Relaxed surfaces of MnRh2O4 (Fd-3m)

Miller indices refer to the conventional cell with roughly a = 8.6 Å. A slab's termination, or an adsorbate's site, needn't be the most stable one. Unless it was free, the lattice is the bulk crystal's, which may come from another functional.

A (100) slab (8 Mn, 32 O and 16 Rh atoms), relaxed in r2SCAN+U:
56
Lattice="8.6345 0 0 0 8.6345 0 0 0 22.9745" pbc="T T F"
Mn 1.088 7.573 6.681
O 1.975 2.28 7.043
O 0.167 4.197 7.04
O 6.347 6.652 7.036
O 4.429 8.459 7.036
Rh 6.382 0.035 7.083
O 8.434 0.193 7.1
Rh 8.591 2.245 7.084
Rh 2.186 4.233 7.085
O 2.343 6.284 7.1
Rh 4.395 6.44 7.082
O 6.555 2.071 7.197
O 4.221 4.405 7.199
Mn 3.299 1.146 7.999
Mn 7.483 5.334 7.998
O 6.579 0.119 9.062
O 8.509 2.046 9.063
O 2.27 4.432 9.064
O 4.197 6.36 9.062
Rh 8.618 0.008 9.162
Rh 6.461 2.166 9.198
Rh 4.317 4.313 9.198
Rh 2.159 6.47 9.162
O 0.109 6.593 9.19
O 2.034 8.519 9.185
O 4.433 2.284 9.328
O 6.347 4.196 9.328
Mn 1.071 3.239 10.251
Mn 5.388 7.556 10.256
O 2.03 6.601 11.182
O 0.115 8.515 11.183
Rh 4.301 2.152 11.346
O 6.352 2.278 11.323
O 4.428 4.203 11.328
Rh 6.479 4.328 11.346
Rh 0 6.485 11.311
Rh 2.144 8.631 11.31
O 4.192 0.115 11.439
O 2.264 2.044 11.441
O 8.517 4.437 11.441
O 6.588 6.365 11.44
Mn 7.613 1.02 12.51
Mn 3.165 5.464 12.509
O 2.241 0.093 13.309
O 8.539 6.39 13.311
O 4.114 1.965 13.411
Rh 2.066 2.125 13.425
Rh 0.08 4.357 13.426
O 6.667 4.518 13.412
Rh 6.506 6.566 13.424
Rh 4.274 8.552 13.424
O 0.115 2.34 13.464
O 2.032 4.143 13.465
O 4.489 6.6 13.459
O 6.291 8.516 13.461
Mn 5.375 3.257 13.796

A (100) slab with OH added as an adsorbate (1 H, 8 Mn, 33 O and 16 Rh atoms, net moment 1 μB), relaxed in r2SCAN+U with the first 15 atoms held:
58
Lattice="8.6345 0 0 0 8.6345 0 0 0 22.9745" pbc="T T F"
Mn 1.088 7.573 6.681
O 1.975 2.28 7.043
O 0.167 4.197 7.04
O 6.347 6.652 7.036
O 4.429 8.459 7.036
Rh 6.382 0.035 7.083
O 8.434 0.193 7.1
Rh 8.591 2.245 7.084
Rh 2.186 4.233 7.085
O 2.343 6.284 7.1
Rh 4.395 6.44 7.082
O 6.555 2.071 7.197
O 4.221 4.405 7.199
Mn 3.299 1.146 7.999
Mn 7.483 5.334 7.998
O 6.582 0.118 9.063
O 8.51 2.045 9.063
O 2.269 4.433 9.064
O 4.196 6.361 9.063
Rh 8.621 0.007 9.165
Rh 6.464 2.165 9.197
Rh 4.316 4.314 9.198
Rh 2.158 6.471 9.165
O 0.109 6.593 9.193
O 2.036 8.52 9.191
O 4.433 2.283 9.326
O 6.347 4.196 9.329
Mn 1.071 3.24 10.258
Mn 5.389 7.556 10.258
O 2.025 6.604 11.185
O 0.119 8.51 11.185
Rh 2.15 0 11.315
Rh 4.315 2.165 11.346
O 6.358 2.27 11.314
O 4.418 4.209 11.316
Rh 6.462 4.313 11.35
Rh 8.629 6.479 11.315
O 4.2 0.123 11.444
O 2.272 2.05 11.443
O 8.502 4.429 11.443
O 6.579 6.353 11.441
Mn 7.619 1.014 12.516
Mn 3.161 5.472 12.519
O 2.26 0.112 13.314
O 8.519 6.37 13.314
O 4.122 1.976 13.378
Rh 2.082 2.139 13.425
O 2.01 4.152 13.439
Rh 0.063 4.34 13.426
O 6.647 4.504 13.389
O 4.479 6.62 13.449
Rh 6.49 6.553 13.424
O 6.301 8.5 13.444
Rh 4.288 8.571 13.427
O 0.131 2.329 13.45
Mn 5.37 3.256 13.889
O 5.267 3.246 15.704
H 5.832 3.891 16.141

A (100) slab with OH added as an adsorbate (1 H, 8 Mn, 33 O and 16 Rh atoms, net moment 1 μB), relaxed in r2SCAN+U with the first 15 atoms held:
58
Lattice="8.6345 0 0 0 8.6345 0 0 0 22.9745" pbc="T T F"
Mn 1.088 7.573 6.681
O 1.975 2.28 7.043
O 0.167 4.197 7.04
O 6.347 6.652 7.036
O 4.429 8.459 7.036
Rh 6.382 0.035 7.083
O 8.434 0.193 7.1
Rh 8.591 2.245 7.084
Rh 2.186 4.233 7.085
O 2.343 6.284 7.1
Rh 4.395 6.44 7.082
O 6.555 2.071 7.197
O 4.221 4.405 7.199
Mn 3.299 1.146 7.999
Mn 7.483 5.334 7.998
O 6.585 0.114 9.062
O 8.515 2.043 9.063
O 2.267 4.433 9.064
O 4.196 6.363 9.063
Rh 8.623 0.006 9.172
Rh 6.464 2.166 9.192
Rh 4.318 4.312 9.193
Rh 2.159 6.471 9.172
O 0.111 6.593 9.21
O 2.037 8.519 9.208
O 4.435 2.283 9.305
O 6.348 4.195 9.307
Mn 1.074 3.237 10.255
Mn 5.392 7.554 10.255
O 2.032 6.6 11.2
O 0.12 8.512 11.201
Rh 2.158 0.004 11.326
Rh 4.326 2.171 11.347
O 6.36 2.271 11.3
O 4.425 4.205 11.299
Rh 6.46 4.305 11.349
Rh 8.628 6.473 11.326
O 4.207 0.129 11.431
O 2.284 2.052 11.432
O 8.501 4.426 11.431
O 6.581 6.346 11.431
Mn 7.588 1.048 12.499
Mn 3.202 5.434 12.495
O 2.32 0.164 13.326
O 8.472 6.315 13.326
O 4.221 2.061 13.377
Rh 2.137 2.175 13.409
O 0.166 2.302 13.404
O 1.991 4.178 13.398
Rh 0.022 4.302 13.407
O 6.573 4.414 13.386
Rh 6.46 6.501 13.407
O 4.457 6.644 13.402
O 6.333 8.47 13.399
Rh 4.332 8.615 13.407
Mn 5.396 3.243 14.522
O 5.108 3.117 16.358
H 5.651 3.521 17.036

A (100) slab with OH added as an adsorbate (1 H, 8 Mn, 33 O and 16 Rh atoms, net moment 1 μB), relaxed in r2SCAN+U with the first 15 atoms held:
58
Lattice="8.6345 0 0 0 8.6345 0 0 0 22.9745" pbc="T T F"
Mn 1.088 7.573 6.681
O 1.975 2.28 7.043
O 0.167 4.197 7.04
O 6.347 6.652 7.036
O 4.429 8.459 7.036
Rh 6.382 0.035 7.083
O 8.434 0.193 7.1
Rh 8.591 2.245 7.084
Rh 2.186 4.233 7.085
O 2.343 6.284 7.1
Rh 4.395 6.44 7.082
O 6.555 2.071 7.197
O 4.221 4.405 7.199
Mn 3.299 1.146 7.999
Mn 7.483 5.334 7.998
O 6.582 0.115 9.062
O 8.513 2.043 9.063
O 2.265 4.434 9.064
O 4.193 6.365 9.063
Rh 8.62 0.006 9.173
Rh 6.462 2.166 9.191
Rh 4.316 4.313 9.192
Rh 2.156 6.471 9.173
O 0.107 6.592 9.213
O 2.034 8.519 9.211
O 4.434 2.285 9.293
O 6.347 4.197 9.31
Mn 1.069 3.241 10.256
Mn 5.39 7.554 10.256
O 2.025 6.601 11.201
O 0.115 8.51 11.202
Rh 2.153 0.004 11.327
Rh 4.319 2.17 11.336
O 6.354 2.268 11.292
O 4.417 4.205 11.293
Rh 8.62 6.471 11.327
O 4.201 0.126 11.431
O 2.275 2.053 11.431
Rh 6.451 4.301 11.352
O 8.49 4.423 11.433
O 6.573 6.341 11.433
Mn 7.587 1.049 12.499
Mn 3.198 5.437 12.499
O 2.321 0.172 13.327
O 8.461 6.312 13.328
O 4.216 2.067 13.354
Rh 2.142 2.182 13.407
O 0.166 2.299 13.411
O 1.982 4.183 13.398
Rh 0.015 4.298 13.41
O 6.555 4.405 13.397
Rh 6.447 6.5 13.409
O 4.448 6.651 13.411
O 6.332 8.467 13.397
Rh 4.331 8.628 13.407
Mn 5.406 3.248 14.524
O 4.785 2.614 16.163
H 5.096 2.915 17.018

A (100) slab with O added as an adsorbate (8 Mn, 33 O and 16 Rh atoms, net moment 1.3 μB), relaxed in r2SCAN+U with the first 15 atoms held:
57
Lattice="8.6345 0 0 0 8.6345 0 0 0 22.9745" pbc="T T F"
Mn 1.088 7.573 6.681
O 1.975 2.28 7.043
O 0.167 4.197 7.04
O 6.347 6.652 7.036
O 4.429 8.459 7.036
Rh 6.382 0.035 7.083
O 8.434 0.193 7.1
Rh 8.591 2.245 7.084
Rh 2.186 4.233 7.085
O 2.343 6.284 7.1
Rh 4.395 6.44 7.082
O 6.555 2.071 7.197
O 4.221 4.405 7.199
Mn 3.299 1.146 7.999
Mn 7.483 5.334 7.998
O 6.582 0.117 9.063
O 8.511 2.045 9.063
O 2.268 4.432 9.064
O 4.196 6.361 9.063
Rh 8.621 0.006 9.169
Rh 6.463 2.165 9.194
Rh 4.315 4.313 9.195
Rh 2.157 6.471 9.169
O 0.109 6.593 9.202
O 2.035 8.52 9.198
O 4.431 2.281 9.323
O 6.348 4.197 9.322
Mn 1.072 3.238 10.259
Mn 5.389 7.555 10.259
O 2.025 6.604 11.192
O 0.121 8.508 11.192
Rh 2.155 0.004 11.322
Rh 4.321 2.17 11.346
O 6.358 2.271 11.3
O 4.422 4.208 11.302
Rh 6.459 4.308 11.345
Rh 8.625 6.474 11.323
O 4.204 0.13 11.44
O 2.281 2.053 11.44
O 8.499 4.425 11.44
O 6.576 6.348 11.44
Mn 7.603 1.026 12.506
Mn 3.176 5.453 12.507
O 2.295 0.144 13.319
O 8.485 6.334 13.321
O 4.182 2.031 13.399
Rh 2.109 2.164 13.418
O 0.153 2.308 13.418
O 1.992 4.169 13.418
Rh 0.036 4.313 13.418
O 6.598 4.447 13.398
Rh 6.465 6.52 13.418
O 4.46 6.637 13.417
O 6.321 8.476 13.419
Rh 4.316 8.593 13.418
Mn 5.374 3.256 14.128
O 5.357 3.276 15.748

A (100) slab with O2H added as an adsorbate (1 H, 8 Mn, 34 O and 16 Rh atoms, net moment 1 μB), relaxed in r2SCAN+U with the first 15 atoms held:
59
Lattice="8.6345 0 0 0 8.6345 0 0 0 22.9745" pbc="T T F"
Mn 1.088 7.573 6.681
O 1.975 2.28 7.043
O 0.167 4.197 7.04
O 6.347 6.652 7.036
O 4.429 8.459 7.036
Rh 6.382 0.035 7.083
O 8.434 0.193 7.1
Rh 8.591 2.245 7.084
Rh 2.186 4.233 7.085
O 2.343 6.284 7.1
Rh 4.395 6.44 7.082
O 6.555 2.071 7.197
O 4.221 4.405 7.199
Mn 3.299 1.146 7.999
Mn 7.483 5.334 7.998
O 6.582 0.11 9.064
O 8.507 2.039 9.06
O 2.264 4.433 9.064
O 4.193 6.361 9.061
Rh 8.622 0.004 9.17
Rh 6.457 2.163 9.192
Rh 4.31 4.312 9.192
Rh 2.157 6.469 9.176
O 0.111 6.59 9.223
O 2.038 8.519 9.209
O 4.423 2.28 9.329
O 6.341 4.189 9.277
Mn 1.062 3.241 10.262
Mn 5.371 7.568 10.253
O 2.027 6.603 11.208
O 0.125 8.512 11.192
Rh 2.158 0.013 11.328
O 6.354 2.286 11.3
O 4.411 4.222 11.291
Rh 6.454 4.324 11.309
Rh 8.623 6.473 11.332
O 4.206 0.151 11.446
O 2.291 2.061 11.442
Rh 4.324 2.19 11.369
O 8.518 4.438 11.403
O 6.572 6.362 11.412
Mn 7.581 0.998 12.454
Mn 3.16 5.406 12.524
O 2.296 0.178 13.329
O 0.136 2.267 13.342
O 6.514 4.435 13.314
O 8.416 6.293 13.34
O 4.25 2.091 13.448
Rh 2.104 2.192 13.411
O 1.926 4.18 13.433
Rh 8.56 4.274 13.425
Rh 6.405 6.504 13.389
O 4.408 6.658 13.392
O 6.308 8.485 13.432
Rh 4.301 8.626 13.422
Mn 5.825 2.876 14.366
O 8.309 3.965 15.476
O 7.059 3.274 15.845
H 8.188 4.808 15.935

A (100) slab with OH added as an adsorbate (1 H, 8 Mn, 33 O and 16 Rh atoms, net moment 1 μB), relaxed in r2SCAN+U with the first 15 atoms held:
58
Lattice="8.6345 0 0 0 8.6345 0 0 0 22.9745" pbc="T T F"
Mn 1.088 7.573 6.681
O 1.975 2.28 7.043
O 0.167 4.197 7.04
O 6.347 6.652 7.036
O 4.429 8.459 7.036
Rh 6.382 0.035 7.083
O 8.434 0.193 7.1
Rh 8.591 2.245 7.084
Rh 2.186 4.233 7.085
O 2.343 6.284 7.1
Rh 4.395 6.44 7.082
O 6.555 2.071 7.197
O 4.221 4.405 7.199
Mn 3.299 1.146 7.999
Mn 7.483 5.334 7.998
O 6.587 0.111 9.064
O 8.509 2.029 9.058
O 2.271 4.431 9.06
O 4.199 6.365 9.061
Rh 6.459 2.165 9.199
Rh 4.314 4.316 9.195
Rh 2.164 6.464 9.168
O 0.118 6.579 9.2
O 2.046 8.512 9.193
Rh 8.628 8.629 9.151
O 4.43 2.286 9.323
O 6.342 4.192 9.31
Mn 1.042 3.261 10.243
Mn 5.372 7.573 10.258
O 2.042 6.594 11.196
O 0.152 8.482 11.153
Rh 2.159 0.003 11.309
O 4.4 4.227 11.298
Rh 6.455 4.341 11.336
Rh 0 6.46 11.315
O 2.25 2.057 11.431
Rh 4.286 2.189 11.357
O 6.34 2.284 11.407
O 8.495 4.427 11.392
O 6.582 6.379 11.429
O 4.198 0.152 11.453
Mn 7.701 0.893 12.441
Mn 3.184 5.424 12.531
O 2.244 0.159 13.317
O 8.476 6.364 13.322
O 4.16 2.075 13.418
Rh 2.048 2.178 13.409
O 1.899 4.177 13.371
O 6.572 4.475 13.375
Rh 6.436 6.548 13.412
O 4.432 6.661 13.432
Rh 4.256 8.622 13.429
O 0.033 2.292 13.45
Rh 8.617 4.355 13.481
O 6.29 8.564 13.465
Mn 6.048 2.604 13.737
O 8.474 4.295 15.401
H 8.601 5.2 15.715

A (100) slab with O added as an adsorbate (8 Mn, 33 O and 16 Rh atoms, net moment 2 μB), relaxed in r2SCAN+U with the first 15 atoms held:
57
Lattice="8.6345 0 0 0 8.6345 0 0 0 22.9745" pbc="T T F"
Mn 1.088 7.573 6.681
O 1.975 2.28 7.043
O 0.167 4.197 7.04
O 6.347 6.652 7.036
O 4.429 8.459 7.036
Rh 6.382 0.035 7.083
O 8.434 0.193 7.1
Rh 8.591 2.245 7.084
Rh 2.186 4.233 7.085
O 2.343 6.284 7.1
Rh 4.395 6.44 7.082
O 6.555 2.071 7.197
O 4.221 4.405 7.199
Mn 3.299 1.146 7.999
Mn 7.483 5.334 7.998
O 6.584 0.12 9.06
O 8.51 2.048 9.063
O 2.267 4.432 9.063
O 4.195 6.357 9.059
Rh 8.62 0.01 9.163
Rh 6.461 2.166 9.197
Rh 4.315 4.311 9.2
Rh 2.158 6.471 9.159
O 0.109 6.596 9.188
O 2.037 8.522 9.202
O 4.431 2.28 9.335
O 6.346 4.197 9.332
Mn 1.074 3.236 10.256
Mn 5.362 7.581 10.259
O 2.022 6.604 11.176
O 0.109 8.516 11.183
O 6.352 2.284 11.316
O 4.427 4.208 11.326
Rh 6.473 4.329 11.347
Rh 8.629 6.488 11.307
Rh 2.158 8.627 11.312
O 4.192 0.107 11.435
O 2.269 2.04 11.449
Rh 4.309 2.145 11.352
O 8.514 4.437 11.444
O 6.582 6.368 11.433
Mn 7.614 1.043 12.485
Mn 3.155 5.45 12.479
O 2.261 0.101 13.306
O 8.516 6.392 13.31
O 4.13 1.976 13.412
Rh 2.07 2.14 13.426
Rh 0.069 4.362 13.426
O 6.646 4.522 13.422
O 4.465 6.642 13.396
Rh 6.488 6.576 13.399
O 6.261 8.533 13.395
O 0.117 2.347 13.461
O 2.024 4.145 13.461
Rh 4.264 8.572 13.588
Mn 5.375 3.265 13.902
O 4.199 0.009 15.331

A (100) slab with O added as an adsorbate (8 Mn, 33 O and 16 Rh atoms, net moment 2 μB), relaxed in r2SCAN+U with the first 15 atoms held:
57
Lattice="8.6345 0 0 0 8.6345 0 0 0 22.9745" pbc="T T F"
Mn 1.088 7.573 6.681
O 1.975 2.28 7.043
O 0.167 4.197 7.04
O 6.347 6.652 7.036
O 4.429 8.459 7.036
Rh 6.382 0.035 7.083
O 8.434 0.193 7.1
Rh 8.591 2.245 7.084
Rh 2.186 4.233 7.085
O 2.343 6.284 7.1
Rh 4.395 6.44 7.082
O 6.555 2.071 7.197
O 4.221 4.405 7.199
Mn 3.299 1.146 7.999
Mn 7.483 5.334 7.998
O 6.581 0.12 9.058
O 8.511 2.054 9.063
O 2.26 4.441 9.065
O 4.186 6.361 9.061
Rh 2.146 6.482 9.147
Rh 8.613 0.019 9.167
Rh 6.462 2.167 9.194
Rh 4.314 4.312 9.202
O 0.097 6.606 9.186
O 2.028 8.534 9.201
O 4.432 2.284 9.325
O 6.341 4.197 9.321
Mn 1.085 3.226 10.259
Mn 5.375 7.571 10.26
O 1.979 6.642 11.145
O 0.094 8.529 11.19
Rh 2.154 0.012 11.309
O 6.365 2.27 11.288
Rh 6.484 4.305 11.35
Rh 8.603 6.491 11.305
O 4.197 0.089 11.429
Rh 4.332 2.126 11.354
O 4.42 4.21 11.426
O 8.522 4.432 11.438
O 6.565 6.342 11.447
O 2.295 2.049 11.46
Mn 3.032 5.579 12.445
Mn 7.585 1.068 12.527
O 2.291 0.11 13.304
O 8.501 6.357 13.307
O 4.21 1.99 13.398
Rh 2.122 2.129 13.433
Rh 0.059 4.321 13.426
O 6.611 4.436 13.411
Rh 6.488 6.514 13.412
O 4.439 6.579 13.446
O 6.276 8.471 13.407
O 0.172 2.322 13.476
O 2.08 4.161 13.473
Rh 4.299 8.577 13.598
Mn 4.744 3.869 13.671
O 4.209 8.624 15.337

A (100) slab (8 Mn, 32 O and 16 Rh atoms), relaxed in r2SCAN+U with the first 15 atoms held:
56
Lattice="8.6345 0 0 0 8.6345 0 0 0 22.9745" pbc="T T F"
Mn 1.088 7.573 6.681
O 1.975 2.28 7.043
O 0.167 4.197 7.04
O 6.347 6.652 7.036
O 4.429 8.459 7.036
Rh 6.382 0.035 7.083
O 8.434 0.193 7.1
Rh 8.591 2.245 7.084
Rh 2.186 4.233 7.085
O 2.343 6.284 7.1
Rh 4.395 6.44 7.082
O 6.555 2.071 7.197
O 4.221 4.405 7.199
Mn 3.299 1.146 7.999
Mn 7.483 5.334 7.998
O 6.575 0.117 9.062
O 8.51 2.051 9.062
O 2.263 4.441 9.066
O 4.187 6.364 9.064
Rh 2.145 6.482 9.147
Rh 8.61 0.016 9.167
Rh 6.462 2.166 9.194
Rh 4.315 4.313 9.202
O 0.095 6.604 9.186
O 2.023 8.532 9.183
O 4.432 2.285 9.32
O 6.343 4.196 9.319
Mn 1.084 3.227 10.257
Mn 5.4 7.543 10.257
O 1.984 6.643 11.146
O 0.099 8.528 11.191
Rh 2.14 0.018 11.309
O 6.368 2.26 11.291
Rh 8.609 6.487 11.309
O 4.197 0.101 11.438
Rh 4.329 2.137 11.351
O 4.423 4.204 11.416
Rh 6.491 4.298 11.351
O 8.527 4.43 11.438
O 2.291 2.056 11.458
O 6.572 6.337 11.458
Mn 3.028 5.599 12.473
Mn 7.577 1.05 12.556
O 2.281 0.103 13.31
O 8.523 6.345 13.311
O 4.21 2 13.407
Rh 2.13 2.116 13.439
Rh 0.071 4.306 13.43
O 6.626 4.418 13.406
Rh 6.51 6.498 13.438
Rh 4.32 8.556 13.429
O 0.177 2.308 13.484
O 2.092 4.16 13.481
O 4.467 6.534 13.48
O 6.317 8.45 13.484
Mn 4.745 3.882 13.641

A (100) slab with O2H added as an adsorbate (1 H, 8 Mn, 34 O and 16 Rh atoms, net moment 1 μB), relaxed in r2SCAN+U with the first 15 atoms held:
59
Lattice="8.6345 0 0 0 8.6345 0 0 0 22.9745" pbc="T T F"
Mn 1.088 7.573 6.681
O 1.975 2.28 7.043
O 0.167 4.197 7.04
O 6.347 6.652 7.036
O 4.429 8.459 7.036
Rh 6.382 0.035 7.083
O 8.434 0.193 7.1
Rh 8.591 2.245 7.084
Rh 2.186 4.233 7.085
O 2.343 6.284 7.1
Rh 4.395 6.44 7.082
O 6.555 2.071 7.197
O 4.221 4.405 7.199
Mn 3.299 1.146 7.999
Mn 7.483 5.334 7.998
O 6.579 0.119 9.062
O 8.512 2.053 9.062
O 2.266 4.441 9.06
O 4.185 6.364 9.063
Rh 2.142 6.478 9.148
Rh 8.615 0.018 9.166
Rh 6.469 2.169 9.195
Rh 4.315 4.31 9.201
O 0.091 6.605 9.19
O 2.027 8.527 9.193
O 4.441 2.282 9.315
O 6.346 4.2 9.329
Mn 5.402 7.541 10.247
Mn 1.087 3.236 10.286
O 1.975 6.627 11.144
O 0.108 8.529 11.191
Rh 2.146 0.009 11.311
Rh 4.329 2.137 11.34
O 6.375 2.264 11.294
Rh 8.609 6.483 11.313
O 4.206 0.098 11.436
O 2.311 2.012 11.357
O 4.431 4.197 11.394
Rh 6.485 4.303 11.362
O 8.497 4.459 11.411
O 6.564 6.34 11.463
Mn 3.133 5.633 12.392
Mn 7.546 1.02 12.478
O 0.173 2.279 13.234
O 2.088 4.17 13.172
O 2.297 0.146 13.32
O 8.544 6.308 13.319
O 4.178 2.04 13.405
Rh 2.109 2.177 13.405
Rh 0.113 4.26 13.4
O 6.635 4.409 13.436
Rh 6.533 6.494 13.439
O 6.333 8.457 13.44
Rh 4.324 8.587 13.424
O 4.494 6.568 13.481
Mn 4.749 3.897 13.695
O 1.878 2.592 15.303
O 0.764 3.628 15.418
H 0.061 3.031 15.712

A (100) slab with O2H added as an adsorbate (1 H, 8 Mn, 34 O and 16 Rh atoms, net moment 1 μB), relaxed in r2SCAN+U with the first 15 atoms held:
59
Lattice="8.6345 0 0 0 8.6345 0 0 0 22.9745" pbc="T T F"
Mn 1.088 7.573 6.681
O 1.975 2.28 7.043
O 0.167 4.197 7.04
O 6.347 6.652 7.036
O 4.429 8.459 7.036
Rh 6.382 0.035 7.083
O 8.434 0.193 7.1
Rh 8.591 2.245 7.084
Rh 2.186 4.233 7.085
O 2.343 6.284 7.1
Rh 4.395 6.44 7.082
O 6.555 2.071 7.197
O 4.221 4.405 7.199
Mn 3.299 1.146 7.999
Mn 7.483 5.334 7.998
O 6.589 0.115 9.059
O 8.512 2.035 9.064
O 2.269 4.43 9.063
O 4.203 6.364 9.06
Rh 8.627 8.626 9.148
Rh 6.459 2.165 9.2
Rh 4.318 4.319 9.195
Rh 2.168 6.465 9.166
O 0.12 6.575 9.191
O 2.042 8.512 9.194
O 4.431 2.291 9.316
O 6.349 4.196 9.328
Mn 1.055 3.253 10.248
Mn 5.384 7.572 10.286
O 0.142 8.459 11.145
O 2.044 6.593 11.191
Rh 4.285 2.18 11.341
O 4.411 4.226 11.295
Rh 8.632 6.458 11.314
Rh 2.159 8.632 11.311
O 4.162 0.164 11.357
O 2.245 2.057 11.438
O 6.343 2.283 11.392
Rh 6.45 4.335 11.362
O 6.608 6.348 11.411
O 8.488 4.413 11.464
Mn 7.777 0.986 12.384
Mn 3.163 5.394 12.479
O 4.425 6.658 13.229
O 6.32 8.577 13.175
O 2.298 0.148 13.32
O 8.456 6.394 13.321
O 4.187 2.031 13.406
Rh 2.1 2.174 13.426
O 1.968 4.181 13.443
Rh 0.004 4.382 13.44
O 6.553 4.487 13.436
Rh 6.407 6.601 13.401
Rh 4.326 8.595 13.404
O 0.079 2.342 13.48
Mn 6.045 2.597 13.701
O 4.746 8.359 15.301
O 5.779 7.24 15.407
H 5.176 6.54 15.696
